Relaxed surfaces of Ag11Cd10Rb3 (P-6)

Miller indices refer to the conventional cell with roughly a = 5.1 Å, c = 29.5 Å. A slab's termination, or an adsorbate's site, needn't be the most stable one. Unless it was free, the lattice is the bulk crystal's, which may come from another functional.

A (0001) slab (11 Ag, 10 Cd and 3 Rb atoms), relaxed in r2SCAN+rVV10 with the first 18 atoms held:
24
Lattice="5.0715 0 0 -2.5357 4.392 0 0 0 41.3359" pbc="T T F"
Ag 3.384 0 13.731
Ag 0.844 1.461 13.731
Ag -1.692 2.931 13.731
Ag 0 0 16.12
Cd 2.536 1.464 16.129
Cd 0 2.928 16.129
Ag 1.677 0 18.515
Ag -0.839 1.453 18.515
Ag 1.697 2.939 18.515
Ag 0 0 20.909
Cd 2.536 1.464 20.901
Cd 0 2.928 20.901
Ag 3.384 0 23.299
Ag 0.844 1.461 23.299
Ag -1.692 2.931 23.299
Cd 1.703 0 25.785
Cd -0.852 1.475 25.785
Cd 1.684 2.917 25.785
Rb 0 0 7.99
Cd 1.705 0 11.258
Cd -0.853 1.477 11.258
Cd 1.683 2.915 11.258
Rb 0 0 29.065
Rb 0 2.928 33.283

A (11-22) slab (55 Ag, 50 Cd and 15 Rb atoms), relaxed in r2SCAN+rVV10 with the first 62 atoms held:
120
Lattice="8.784 0 0 0 30.1714 0 0 0 31.0202" pbc="T T F"
Ag 1.461 3.721 12.932
Ag 4.392 3.721 12.936
Ag 7.323 3.721 12.932
Ag 0 29.037 12.949
Ag 2.939 29.034 12.969
Ag 5.845 29.034 12.969
Rb 0 9.562 13.072
Cd 1.464 26.54 13.394
Ag 4.392 26.532 13.393
Cd 7.32 26.541 13.394
Rb 2.928 13.807 13.795
Ag 0 24.034 13.828
Ag 2.931 24.035 13.823
Ag 5.853 24.035 13.823
Cd 1.464 1.074 14.197
Ag 4.392 1.082 14.198
Cd 7.32 1.073 14.197
Cd 0 6.028 14.197
Cd 2.917 6.031 14.178
Cd 5.867 6.031 14.178
Cd 1.475 21.443 14.234
Cd 7.309 21.443 14.234
Cd 4.392 21.44 14.253
Rb 0 18.052 14.519
Ag 0 3.294 15.436
Ag 2.931 3.295 15.431
Ag 5.853 3.295 15.431
Ag 4.392 28.611 15.449
Ag 1.453 28.607 15.468
Ag 7.331 28.607 15.468
Rb 4.392 9.136 15.571
Ag 0 26.106 15.893
Cd 2.928 26.114 15.894
Cd 5.856 26.114 15.894
Rb 7.32 13.381 16.295
Ag 1.461 23.609 16.323
Ag 4.392 23.608 16.327
Ag 7.323 23.609 16.323
Cd 2.928 0.647 16.696
Cd 5.856 0.647 16.696
Ag 0 0.656 16.698
Cd 1.475 5.605 16.677
Cd 4.392 5.601 16.697
Cd 7.309 5.605 16.677
Cd 2.917 21.017 16.733
Cd 5.867 21.017 16.733
Cd 0 21.014 16.752
Rb 4.392 17.626 17.019
Ag 1.461 2.869 17.931
Ag 4.392 2.868 17.935
Ag 7.323 2.869 17.931
Ag 0 28.185 17.949
Ag 2.939 28.181 17.968
Ag 5.845 28.181 17.968
Rb 0 8.71 18.071
Cd 1.464 25.688 18.394
Ag 4.392 25.68 18.392
Cd 7.32 25.688 18.394
Rb 2.928 12.955 18.795
Ag 0 23.182 18.827
Ag 2.931 23.183 18.822
Ag 5.853 23.183 18.822
Cd 1.486 27.492 8.112
Cd 7.296 27.492 8.112
Ag 2.925 29.949 8.109
Ag 5.857 29.948 8.11
Ag -0.001 29.956 8.078
Ag 4.389 27.516 8.36
Ag 0.001 25.137 8.804
Ag 2.936 25.092 8.803
Ag 5.84 25.099 8.802
Cd 1.485 2.093 8.931
Cd 7.298 2.092 8.931
Cd 4.39 22.622 9.076
Cd 1.457 22.682 9.059
Cd 7.318 22.704 9.056
Ag 4.391 1.977 9.169
Rb 8.642 19.298 9.173
Ag 0 4.069 10.386
Ag 2.933 4.106 10.393
Ag 5.85 4.106 10.392
Ag 1.443 29.507 10.51
Ag 4.391 29.509 10.523
Ag 7.341 29.507 10.51
Cd 2.905 27.034 10.861
Cd 5.878 27.035 10.862
Ag 8.783 27.036 10.88
Rb 7.363 14.446 11.325
Ag 1.456 24.545 11.355
Ag 4.393 24.542 11.364
Ag 7.324 24.543 11.357
Cd 1.46 6.298 11.496
Cd 4.392 6.328 11.539
Cd 7.323 6.298 11.495
Cd 5.868 21.932 11.627
Cd 2.916 21.955 11.631
Ag 0 1.527 11.688
Cd 2.904 1.536 11.668
Cd 5.879 1.536 11.668
Cd 0 21.955 11.689
Rb 4.305 18.551 11.927
Ag 4.39 0.099 19.172
Cd 2.906 5.126 19.232
Cd 5.881 5.146 19.242
Cd 8.783 5.133 19.279
Cd 1.478 20.821 19.415
Cd 4.392 20.782 19.401
Cd 7.305 20.827 19.418
Cd 1.49 30.151 19.369
Cd 7.295 30.151 19.369
Rb 8.748 17.489 19.549
Ag 0.003 2.178 20.294
Ag 2.933 2.204 20.308
Ag 5.847 2.199 20.302
Rb 4.306 8.161 20.631
Rb 7.384 12.278 21.215
Cd 4.394 4.241 21.719
Cd 1.477 4.141 21.754
Cd 7.306 4.099 21.762
Rb 8.652 7.272 22.7

A (11-21) slab (55 Ag, 50 Cd and 15 Rb atoms), relaxed in r2SCAN+rVV10 with the first 60 atoms held:
120
Lattice="8.784 0 0 4.392 29.85 0 0 0 30.2856" pbc="T T F"
Rb 8.784 10.096 12.229
Cd 4.392 22.031 12.412
Cd 7.309 22.033 12.392
Cd 10.259 22.033 12.392
Ag 1.461 4.264 12.579
Ag 4.392 4.264 12.583
Ag 7.323 4.264 12.579
Rb 2.928 14.386 12.595
Rb 8.784 18.677 12.961
Ag 4.392 29.277 13.003
Ag 7.331 29.275 13.023
Ag 10.237 29.275 13.023
Cd 2.917 6.67 13.627
Cd 5.867 6.67 13.627
Cd 8.784 6.668 13.647
Cd 5.856 26.826 13.656
Ag 8.784 26.818 13.655
Cd 11.712 26.826 13.656
Cd 1.464 1.731 14.061
Ag 4.392 1.74 14.062
Cd 7.32 1.731 14.061
Ag 4.392 24.365 14.297
Ag 7.323 24.366 14.293
Ag 10.245 24.366 14.293
Rb 4.392 9.88 14.756
Cd 5.867 21.817 14.919
Cd 8.784 21.816 14.938
Cd 11.701 21.817 14.919
Ag 2.931 4.049 15.105
Ag 5.853 4.049 15.105
Ag 8.784 4.048 15.11
Rb 7.32 14.171 15.122
Rb 4.392 18.462 15.487
Ag 5.845 29.06 15.549
Ag 8.784 29.061 15.53
Ag 11.723 29.06 15.549
Cd 1.475 6.454 16.154
Cd 4.392 6.453 16.173
Cd 7.309 6.454 16.154
Ag 4.392 26.602 16.182
Cd 7.32 26.611 16.182
Cd 10.248 26.611 16.182
Cd 2.928 1.516 16.588
Cd 5.856 1.516 16.588
Ag 8.784 1.524 16.588
Ag 8.784 24.15 16.824
Ag 5.853 24.15 16.819
Ag 11.715 24.15 16.819
Rb 8.784 9.665 17.282
Cd 7.309 21.602 17.445
Cd 10.259 21.602 17.445
Cd 4.392 21.6 17.465
Ag 1.461 3.833 17.632
Ag 4.392 3.833 17.637
Ag 7.323 3.833 17.632
Rb 2.928 13.956 17.648
Rb 8.784 18.246 18.014
Ag 4.392 28.846 18.056
Ag 7.331 28.844 18.076
Ag 10.237 28.844 18.076
Ag 4.392 29.735 8.079
Ag 7.316 29.732 8.111
Ag 10.25 29.731 8.111
Cd 5.877 27.277 8.323
Cd 11.69 27.277 8.323
Ag 8.782 27.324 8.571
Cd 1.485 2.266 8.729
Cd 7.299 2.266 8.73
Ag 4.392 2.174 8.974
Ag 7.327 24.944 9.237
Ag 4.393 24.987 9.233
Ag 10.234 24.951 9.235
Cd 5.853 22.562 9.75
Cd 11.708 22.582 9.744
Cd 8.783 22.505 9.784
Ag 2.933 4.407 10.013
Ag 5.851 4.408 10.013
Ag 8.784 4.372 10.008
Rb 4.245 19.161 10.094
Rb 7.268 14.753 10.155
Ag 5.835 29.517 10.538
Ag 11.733 29.518 10.538
Ag 8.784 29.517 10.55
Cd 1.46 6.691 10.925
Cd 7.323 6.691 10.924
Cd 4.392 6.722 10.965
Ag 4.392 27.081 11.115
Cd 7.296 27.077 11.096
Cd 10.271 27.079 11.097
Cd 2.905 1.968 11.503
Cd 5.879 1.968 11.504
Ag 8.784 1.961 11.523
Ag 5.848 24.63 11.818
Ag 8.784 24.634 11.821
Ag 11.719 24.632 11.818
Cd 2.904 6.199 18.741
Cd 5.881 6.207 18.745
Ag 8.784 26.51 18.716
Cd 8.783 6.202 18.785
Cd 5.883 26.577 18.936
Cd 11.685 26.577 18.937
Ag 4.391 1.179 19.102
Cd 1.491 1.073 19.312
Cd 7.294 1.073 19.312
Ag 4.391 24.214 19.278
Ag 7.327 24.186 19.284
Ag 10.242 24.185 19.284
Rb 4.354 9.337 19.862
Ag 8.786 3.341 20.044
Ag 2.933 3.37 20.055
Ag 5.848 3.365 20.052
Rb 7.351 13.615 20.135
Cd 8.784 21.836 20.067
Cd 5.866 21.925 20.108
Cd 11.702 21.921 20.106
Rb 4.408 18.61 20.317
Cd 1.476 5.414 21.334
Cd 7.306 5.391 21.34
Cd 4.393 5.517 21.288
Rb 8.702 8.628 22.011

A (11-20) slab (55 Ag, 50 Cd and 15 Rb atoms), relaxed in r2SCAN+rVV10 with the first 54 atoms held:
120
Lattice="8.784 0 0 0 29.7421 0 0 0 29.437" pbc="T T F"
Ag 1.461 4.784 12.188
Ag 4.392 4.784 12.192
Ag 7.323 4.784 12.188
Ag 1.461 24.958 12.188
Ag 4.392 24.958 12.192
Ag 7.323 24.958 12.188
Ag 0 0 13.021
Ag 2.939 0 13.041
Ag 5.845 0 13.041
Cd 0 7.27 13.048
Cd 2.917 7.27 13.028
Cd 5.867 7.27 13.028
Cd 0 22.472 13.048
Cd 2.917 22.472 13.028
Cd 5.867 22.472 13.028
Cd 1.464 2.386 13.88
Ag 4.392 2.395 13.88
Cd 7.32 2.386 13.88
Rb 4.392 10.565 13.88
Rb 7.32 14.871 13.88
Rb 4.392 19.177 13.88
Ag 4.392 27.348 13.88
Cd 1.464 27.356 13.88
Cd 7.32 27.356 13.88
Ag 0 4.784 14.728
Ag 2.931 4.784 14.724
Ag 5.853 4.784 14.723
Ag 0 24.958 14.728
Ag 2.931 24.958 14.724
Ag 5.853 24.958 14.723
Ag 1.453 0 15.577
Ag 4.392 0 15.557
Ag 7.331 0 15.577
Cd 1.475 7.27 15.564
Cd 4.392 7.27 15.583
Cd 7.309 7.27 15.564
Cd 1.475 22.472 15.564
Cd 4.392 22.472 15.583
Cd 7.309 22.472 15.564
Ag 0 2.395 16.416
Cd 2.928 2.386 16.416
Cd 5.856 2.386 16.416
Rb 0 10.565 16.416
Rb 2.928 14.871 16.416
Rb 0 19.177 16.416
Ag 0 27.348 16.416
Cd 2.928 27.356 16.416
Cd 5.856 27.356 16.416
Ag 1.461 4.784 17.259
Ag 4.392 4.784 17.264
Ag 7.323 4.784 17.259
Ag 1.461 24.958 17.259
Ag 4.392 24.958 17.264
Ag 7.323 24.958 17.259
Ag 0 0 8.078
Ag 2.924 0 8.11
Ag 5.858 0 8.111
Cd 1.486 2.425 8.524
Cd 7.298 2.424 8.525
Cd 1.486 27.317 8.524
Cd 7.298 27.318 8.525
Ag 4.39 2.354 8.774
Ag 4.39 27.389 8.774
Ag 0.001 4.63 9.611
Ag 2.937 4.673 9.616
Ag 5.842 4.668 9.614
Ag 0.001 25.112 9.611
Ag 2.937 25.07 9.616
Ag 5.842 25.074 9.614
Cd 1.463 7.013 10.315
Cd 7.316 7 10.307
Cd 1.463 22.729 10.315
Cd 7.316 22.742 10.307
Cd 4.391 7.076 10.361
Cd 4.391 22.666 10.361
Ag 1.443 0 10.548
Ag 7.341 0 10.548
Ag 4.392 0 10.561
Rb 8.686 10.35 10.994
Rb 8.686 19.392 10.994
Ag 0 2.381 11.334
Cd 2.905 2.387 11.313
Cd 5.879 2.386 11.314
Ag 0 27.361 11.334
Cd 2.905 27.355 11.313
Cd 5.879 27.356 11.314
Rb 2.945 14.871 11.419
Ag 0 0 18.085
Ag 2.935 0 18.098
Ag 5.849 0 18.098
Cd 0 7.245 18.204
Cd 2.905 7.233 18.161
Cd 5.879 7.244 18.163
Cd 0 22.497 18.204
Cd 2.905 22.509 18.161
Cd 5.879 22.498 18.163
Ag 4.392 2.262 18.948
Rb 7.277 14.871 18.949
Ag 4.392 27.48 18.948
Rb 4.357 10.444 19.085
Rb 4.357 19.298 19.085
Cd 1.49 2.177 19.166
Cd 7.294 2.177 19.166
Cd 1.49 27.565 19.166
Cd 7.294 27.565 19.166
Ag 0 4.501 19.707
Ag 2.933 4.526 19.714
Ag 5.85 4.525 19.713
Ag 0 25.241 19.707
Ag 2.933 25.216 19.714
Ag 5.85 25.217 19.713
Cd 1.476 6.68 20.807
Cd 7.308 6.674 20.808
Cd 4.392 6.768 20.76
Cd 4.392 22.974 20.76
Cd 1.476 23.062 20.807
Cd 7.308 23.068 20.808
Rb 8.76 9.971 21.257
Rb 2.774 14.871 21.294
Rb 8.76 19.771 21.257

A (11-22) slab (55 Ag, 50 Cd and 15 Rb atoms), relaxed in r2SCAN+rVV10 with the first 62 atoms held:
120
Lattice="8.784 0 0 0 30.1714 0 0 0 31.0202" pbc="T T F"
Ag 1.461 3.721 12.932
Ag 4.392 3.721 12.936
Ag 7.323 3.721 12.932
Ag 0 29.037 12.949
Ag 2.939 29.034 12.969
Ag 5.845 29.034 12.969
Rb 0 9.562 13.072
Cd 1.464 26.54 13.394
Ag 4.392 26.532 13.393
Cd 7.32 26.541 13.394
Rb 2.928 13.807 13.795
Ag 0 24.034 13.828
Ag 2.931 24.035 13.823
Ag 5.853 24.035 13.823
Cd 1.464 1.074 14.197
Ag 4.392 1.082 14.198
Cd 7.32 1.073 14.197
Cd 0 6.028 14.197
Cd 2.917 6.031 14.178
Cd 5.867 6.031 14.178
Cd 1.475 21.443 14.234
Cd 7.309 21.443 14.234
Cd 4.392 21.44 14.253
Rb 0 18.052 14.519
Ag 0 3.294 15.436
Ag 2.931 3.295 15.431
Ag 5.853 3.295 15.431
Ag 4.392 28.611 15.449
Ag 1.453 28.607 15.468
Ag 7.331 28.607 15.468
Rb 4.392 9.136 15.571
Ag 0 26.106 15.893
Cd 2.928 26.114 15.894
Cd 5.856 26.114 15.894
Rb 7.32 13.381 16.295
Ag 1.461 23.609 16.323
Ag 4.392 23.608 16.327
Ag 7.323 23.609 16.323
Cd 2.928 0.647 16.696
Cd 5.856 0.647 16.696
Ag 0 0.656 16.698
Cd 1.475 5.605 16.677
Cd 4.392 5.601 16.697
Cd 7.309 5.605 16.677
Cd 2.917 21.017 16.733
Cd 5.867 21.017 16.733
Cd 0 21.014 16.752
Rb 4.392 17.626 17.019
Ag 1.461 2.869 17.931
Ag 4.392 2.868 17.935
Ag 7.323 2.869 17.931
Ag 0 28.185 17.949
Ag 2.939 28.181 17.968
Ag 5.845 28.181 17.968
Rb 0 8.71 18.071
Cd 1.464 25.688 18.394
Ag 4.392 25.68 18.392
Cd 7.32 25.688 18.394
Rb 2.928 12.955 18.795
Ag 0 23.182 18.827
Ag 2.931 23.183 18.822
Ag 5.853 23.183 18.822
Cd 1.485 27.49 8.115
Cd 7.296 27.492 8.114
Ag 2.924 29.948 8.109
Ag 5.856 29.947 8.109
Ag 8.783 29.955 8.078
Ag 4.387 27.515 8.362
Ag 0.001 25.133 8.805
Ag 2.933 25.085 8.806
Ag 5.837 25.1 8.804
Cd 1.485 2.092 8.931
Cd 7.297 2.091 8.931
Rb 2.836 14.862 8.9
Rb 8.49 19.266 9.138
Cd 4.39 22.617 9.076
Cd 1.453 22.667 9.06
Cd 7.315 22.708 9.055
Ag 4.391 1.977 9.168
Ag -0.001 4.069 10.385
Ag 2.934 4.107 10.392
Ag 5.85 4.107 10.391
Ag 1.442 29.508 10.511
Ag 4.391 29.51 10.523
Ag 7.341 29.509 10.511
Cd 2.904 27.034 10.86
Cd 5.879 27.036 10.862
Ag 8.782 27.037 10.879
Rb 7.281 14.451 11.358
Ag 1.452 24.547 11.354
Ag 4.396 24.546 11.363
Ag 7.325 24.54 11.358
Cd 1.461 6.299 11.491
Cd 4.392 6.33 11.537
Cd 7.323 6.299 11.493
Cd 5.869 21.932 11.628
Cd 2.915 21.981 11.637
Ag 0 1.528 11.688
Cd 2.904 1.537 11.668
Cd 5.879 1.537 11.668
Cd 0 21.942 11.684
Rb 4.212 18.584 11.876
Ag 4.394 0.096 19.172
Cd 2.898 5.133 19.25
Cd 5.881 5.111 19.238
Cd 0.001 5.138 19.29
Cd 1.479 20.828 19.42
Cd 4.392 20.78 19.399
Cd 7.305 20.829 19.421
Cd 1.489 30.146 19.371
Cd 7.292 30.146 19.373
Rb 8.776 17.519 19.466
Ag 2.94 2.193 20.3
Ag 5.849 2.202 20.309
Ag 8.78 2.173 20.289
Rb 4.466 8.201 20.41
Cd 4.389 4.246 21.723
Cd 1.48 4.066 21.78
Cd 7.307 4.124 21.766
Rb 0.177 7.21 22.7

A (11-24) slab (55 Ag, 50 Cd and 15 Rb atoms), relaxed in r2SCAN+rVV10 with the first 78 atoms held:
120
Lattice="8.784 0 0 0 31.4241 0 0 0 32.3202" pbc="T T F"
Ag 0 30.417 12.133
Cd 2.928 30.409 12.13
Cd 5.856 30.409 12.13
Rb 0 16.514 12.75
Cd 1.475 3.882 12.9
Cd 4.392 3.875 12.919
Cd 7.309 3.882 12.9
Ag 0 27.609 12.948
Cd 1.475 19.907 13.007
Cd 4.392 19.901 13.026
Cd 7.309 19.907 13.007
Ag 0 22.53 13.019
Ag 2.931 22.532 13.015
Ag 5.853 22.532 13.015
Cd 1.464 25.073 12.99
Ag 4.392 25.065 12.987
Cd 7.32 25.073 12.99
Ag 2.939 27.602 12.966
Ag 5.845 27.602 12.966
Ag 1.461 0.981 13.703
Ag 4.392 0.98 13.707
Ag 7.323 0.981 13.703
Rb 7.32 11.62 13.76
Cd 1.464 29.59 14.53
Ag 4.392 29.598 14.533
Cd 7.32 29.59 14.53
Rb 0 6.725 14.77
Rb 4.392 15.695 15.15
Cd 0 3.057 15.319
Cd 2.917 3.063 15.3
Cd 5.867 3.063 15.301
Ag 4.392 26.79 15.348
Cd 0 19.083 15.426
Cd 2.917 19.089 15.407
Cd 5.867 19.089 15.407
Ag 1.461 21.713 15.415
Ag 4.392 21.712 15.419
Ag 7.323 21.713 15.415
Ag 0 24.247 15.387
Cd 2.928 24.255 15.39
Cd 5.856 24.255 15.39
Ag 1.453 26.784 15.366
Ag 7.331 26.784 15.366
Ag 0 0.161 16.107
Ag 2.931 0.163 16.103
Ag 5.853 0.163 16.103
Rb 2.928 10.801 16.16
Ag 0 28.78 16.933
Cd 2.928 28.772 16.93
Cd 5.856 28.772 16.93
Rb 4.392 5.907 17.17
Rb 0 14.877 17.55
Cd 1.475 2.245 17.701
Cd 4.392 2.238 17.719
Cd 7.309 2.245 17.7
Ag 0 25.972 17.748
Cd 1.475 18.271 17.808
Cd 4.392 18.264 17.826
Cd 7.309 18.271 17.807
Ag 0 20.893 17.819
Ag 2.931 20.895 17.815
Ag 5.853 20.895 17.815
Cd 1.464 23.436 17.79
Ag 4.392 23.428 17.787
Cd 7.32 23.436 17.79
Ag 2.939 25.965 17.766
Ag 5.845 25.965 17.766
Ag 1.461 30.769 18.503
Ag 4.392 30.767 18.507
Ag 7.323 30.769 18.503
Rb 7.32 9.983 18.56
Cd 1.464 27.953 19.33
Ag 4.392 27.961 19.333
Cd 7.32 27.953 19.33
Rb 0 5.089 19.57
Cd 0 1.42 20.119
Cd 2.917 1.426 20.1
Cd 5.867 1.426 20.101
Rb 0.052 18.812 7.437
Cd 1.489 26.928 7.953
Cd 7.297 26.927 7.954
Cd 4.394 21.937 8.08
Cd 1.468 22.038 8.084
Cd 7.322 22.029 8.082
Ag 2.947 24.439 8.21
Ag 5.842 24.435 8.211
Ag 0 24.483 8.223
Ag 4.394 26.904 8.176
Ag 0 29.383 8.329
Ag 2.926 29.369 8.353
Ag 5.859 29.369 8.353
Cd 1.486 0.082 9.604
Cd 7.299 0.083 9.603
Ag 4.392 31.362 9.791
Rb 4.487 17.453 10.382
Cd 2.916 20.818 10.494
Cd 5.871 20.84 10.5
Cd 0.001 20.803 10.555
Ag 0.001 25.968 10.594
Cd 2.906 25.969 10.572
Cd 5.878 25.969 10.572
Ag 1.444 28.463 10.615
Ag 4.392 28.46 10.617
Ag 7.34 28.464 10.615
Ag 1.458 23.431 10.655
Ag 4.391 23.432 10.658
Ag 7.33 23.435 10.653
Ag 0 1.838 11.353
Ag 2.931 1.854 11.358
Ag 5.853 1.854 11.358
Ag 5.847 29.846 20.81
Ag 0.002 29.858 20.816
Ag 2.935 29.851 20.812
Rb 3.022 8.863 20.967
Rb 4.33 4.014 22.248
Cd 1.484 0.199 22.485
Cd 4.393 0.215 22.509
Cd 7.299 0.18 22.483
Rb 7.486 7.835 23.377
Rb 8.72 2.953 24.228

A (11-23) slab (55 Ag, 50 Cd and 15 Rb atoms), relaxed in r2SCAN+rVV10 with the first 72 atoms held:
120
Lattice="8.784 0 0 4.392 30.6996 0 0 0 31.6328" pbc="T T F"
Cd 1.475 5.997 12.215
Cd 4.392 5.993 12.233
Cd 7.309 5.997 12.214
Rb 7.32 13.779 12.467
Ag 4.392 29.027 12.863
Ag 7.331 29.022 12.882
Ag 10.237 29.022 12.882
Cd 5.856 26.503 13.104
Ag 8.784 26.495 13.101
Cd 11.712 26.503 13.104
Ag 1.461 3.169 13.241
Ag 4.392 3.168 13.245
Ag 7.323 3.169 13.241
Ag 4.392 23.97 13.331
Ag 7.323 23.971 13.327
Ag 10.245 23.971 13.327
Rb 4.392 17.951 13.534
Cd 8.784 21.349 13.544
Cd 5.867 21.354 13.525
Cd 11.701 21.354 13.525
Rb 8.784 8.979 13.856
Cd 1.464 0.427 14.286
Ag 4.392 0.435 14.288
Cd 7.32 0.427 14.286
Cd 2.917 5.369 14.671
Cd 5.867 5.369 14.671
Cd 8.784 5.364 14.69
Rb 2.928 13.151 14.923
Ag 5.845 28.394 15.339
Ag 8.784 28.399 15.32
Ag 11.723 28.394 15.339
Ag 4.392 25.866 15.558
Cd 7.32 25.875 15.56
Cd 10.248 25.874 15.56
Ag 2.931 2.54 15.698
Ag 5.853 2.54 15.698
Ag 8.784 2.539 15.702
Ag 5.853 23.343 15.784
Ag 8.784 23.341 15.788
Ag 11.715 23.343 15.784
Rb 8.784 17.322 15.99
Cd 4.392 20.721 16
Cd 7.309 20.726 15.982
Cd 10.259 20.726 15.982
Rb 4.392 8.35 16.313
Ag 4.392 30.506 16.745
Cd 7.32 30.498 16.743
Cd 10.248 30.498 16.743
Cd 1.475 4.741 17.128
Cd 4.392 4.736 17.147
Cd 7.309 4.741 17.128
Rb 7.32 12.522 17.38
Ag 4.392 27.771 17.777
Ag 7.331 27.766 17.796
Ag 10.237 27.766 17.796
Cd 5.856 25.246 18.017
Ag 8.784 25.238 18.015
Cd 11.712 25.246 18.017
Ag 1.461 1.912 18.154
Ag 4.392 1.911 18.159
Ag 7.323 1.912 18.154
Ag 4.392 22.713 18.245
Ag 7.323 22.714 18.24
Ag 10.245 22.714 18.24
Rb 4.392 16.694 18.447
Cd 2.917 20.097 18.438
Cd 5.867 20.097 18.438
Cd 8.784 20.093 18.457
Rb 8.784 7.722 18.769
Cd 5.856 29.87 19.199
Ag 8.784 29.878 19.202
Cd 11.712 29.87 19.199
Cd 5.88 27.979 7.952
Cd 11.69 27.979 7.952
Rb 4.493 19.789 8.149
Ag 4.393 30.456 8.132
Ag 8.787 27.976 8.182
Ag 7.318 30.443 8.161
Ag 10.251 30.444 8.161
Cd 5.859 23.108 8.445
Ag 7.339 25.515 8.397
Ag 10.237 25.508 8.398
Ag 4.391 25.555 8.403
Cd 8.786 23.012 8.46
Cd 11.716 23.088 8.45
Cd 1.484 1.993 9.19
Cd 7.301 1.994 9.191
Ag 4.392 1.857 9.406
Ag 5.835 29.724 10.487
Ag 8.785 29.736 10.498
Ag 11.733 29.724 10.487
Ag 4.392 27.225 10.645
Cd 7.3 27.227 10.627
Cd 10.269 27.226 10.626
Ag 2.931 3.888 10.82
Ag 5.853 3.888 10.82
Ag 8.784 3.867 10.819
Cd 7.307 22.074 10.947
Cd 10.259 22.076 10.95
Ag 5.85 24.697 10.904
Ag 8.784 24.693 10.911
Ag 11.718 24.696 10.904
Cd 4.391 22.078 11.018
Rb 8.791 18.658 11.135
Cd 2.904 1.124 11.805
Cd 5.88 1.124 11.806
Ag 8.784 1.117 11.816
Cd 2.909 4.093 19.628
Cd 5.876 4.11 19.638
Cd 8.782 4.101 19.683
Rb 2.97 11.719 19.793
Ag 2.935 1.173 20.53
Ag 5.846 1.171 20.525
Ag 8.787 1.178 20.531
Rb 4.315 6.92 21.431
Cd 1.485 3.021 22.116
Cd 7.297 2.991 22.119
Cd 4.393 3.082 22.104
Rb 7.398 10.914 22.268
Rb 8.69 6.009 23.426

A (11-23) slab (55 Ag, 50 Cd and 15 Rb atoms), relaxed in r2SCAN+rVV10 with the first 47 atoms held:
120
Lattice="8.784 0 0 4.392 30.6996 0 0 0 27.7865" pbc="T T F"
Cd 2.928 1.055 11.829
Cd 5.856 1.055 11.83
Ag 8.784 1.063 11.832
Cd 1.475 5.997 12.215
Cd 4.392 5.993 12.233
Cd 7.309 5.997 12.214
Rb 7.32 13.779 12.467
Ag 4.392 29.027 12.863
Ag 7.331 29.022 12.882
Ag 10.237 29.022 12.882
Cd 5.856 26.503 13.104
Ag 8.784 26.495 13.101
Cd 11.712 26.503 13.104
Ag 1.461 3.169 13.241
Ag 4.392 3.168 13.245
Ag 7.323 3.169 13.241
Ag 4.392 23.97 13.331
Ag 7.323 23.971 13.327
Ag 10.245 23.971 13.327
Rb 4.392 17.951 13.534
Cd 8.784 21.349 13.544
Cd 5.867 21.354 13.525
Cd 11.701 21.354 13.525
Rb 8.784 8.979 13.856
Cd 1.464 0.427 14.286
Ag 4.392 0.435 14.288
Cd 7.32 0.427 14.286
Cd 2.917 5.369 14.671
Cd 5.867 5.369 14.671
Cd 8.784 5.364 14.69
Rb 2.928 13.151 14.923
Ag 5.845 28.394 15.339
Ag 8.784 28.399 15.32
Ag 11.723 28.394 15.339
Ag 4.392 25.866 15.558
Cd 7.32 25.875 15.56
Cd 10.248 25.874 15.56
Ag 2.931 2.54 15.698
Ag 5.853 2.54 15.698
Ag 8.784 2.539 15.702
Ag 5.853 23.343 15.784
Ag 8.784 23.341 15.788
Ag 11.715 23.343 15.784
Rb 8.784 17.322 15.99
Cd 4.392 20.721 16
Cd 7.309 20.726 15.982
Cd 10.259 20.726 15.982
Rb 8.801 6.414 6.11
Cd 5.883 27.797 7.891
Cd 11.683 27.798 7.891
Ag 4.391 30.227 8.063
Ag 7.325 30.236 8.089
Ag 10.241 30.236 8.089
Ag 8.781 27.805 8.155
Rb 4.262 19.56 8.393
Ag 4.393 25.418 8.424
Ag 7.325 25.37 8.413
Ag 10.235 25.377 8.412
Ag 4.392 4.343 8.479
Ag 1.446 4.439 8.533
Ag 7.338 4.445 8.532
Cd 5.851 22.947 8.471
Cd 8.783 22.884 8.482
Cd 11.709 22.968 8.47
Cd 1.489 1.734 9.129
Cd 7.291 1.738 9.124
Ag 4.391 1.681 9.307
Cd 2.936 6.58 9.538
Cd 5.845 6.584 9.546
Cd 8.784 6.663 9.743
Rb 2.974 14.618 10.128
Ag 5.838 29.68 10.466
Ag 8.784 29.669 10.467
Ag 11.729 29.681 10.466
Ag 4.391 27.189 10.629
Cd 7.294 27.182 10.61
Cd 10.274 27.183 10.611
Ag 2.93 3.735 10.844
Ag 5.854 3.734 10.843
Ag 8.783 3.706 10.861
Ag 5.848 24.665 10.909
Ag 8.785 24.659 10.912
Ag 11.717 24.662 10.91
Rb 8.697 18.65 10.994
Cd 10.262 22.037 10.973
Cd 4.393 22.058 11.041
Cd 7.306 22.058 10.979
Rb 4.353 9.506 11.347
Rb 4.297 8.225 16.584
Ag 4.392 30.467 16.706
Cd 7.314 30.471 16.715
Cd 10.254 30.471 16.715
Cd 1.464 4.74 17.18
Cd 4.393 4.656 17.185
Cd 7.32 4.719 17.17
Rb 7.21 12.482 17.31
Ag 4.392 27.741 17.794
Ag 7.328 27.75 17.818
Ag 10.24 27.75 17.819
Ag 1.469 1.762 18.134
Ag 7.317 1.759 18.136
Ag 8.784 25.347 18.052
Ag 4.392 1.806 18.16
Ag 4.392 22.986 18.218
Ag 7.326 22.959 18.218
Ag 10.242 22.959 18.217
Cd 5.884 25.372 18.296
Cd 11.684 25.372 18.295
Rb 4.394 17.26 18.391
Cd 8.784 20.509 18.607
Cd 5.867 20.59 18.654
Cd 11.701 20.589 18.654
Ag 8.784 29.811 19.101
Cd 11.702 29.749 19.241
Cd 5.866 29.751 19.239
Cd 5.874 3.748 19.647
Cd 2.912 3.75 19.645
Rb 8.671 7.165 19.619
Rb 2.747 12.06 19.637
Cd 8.786 3.573 19.71
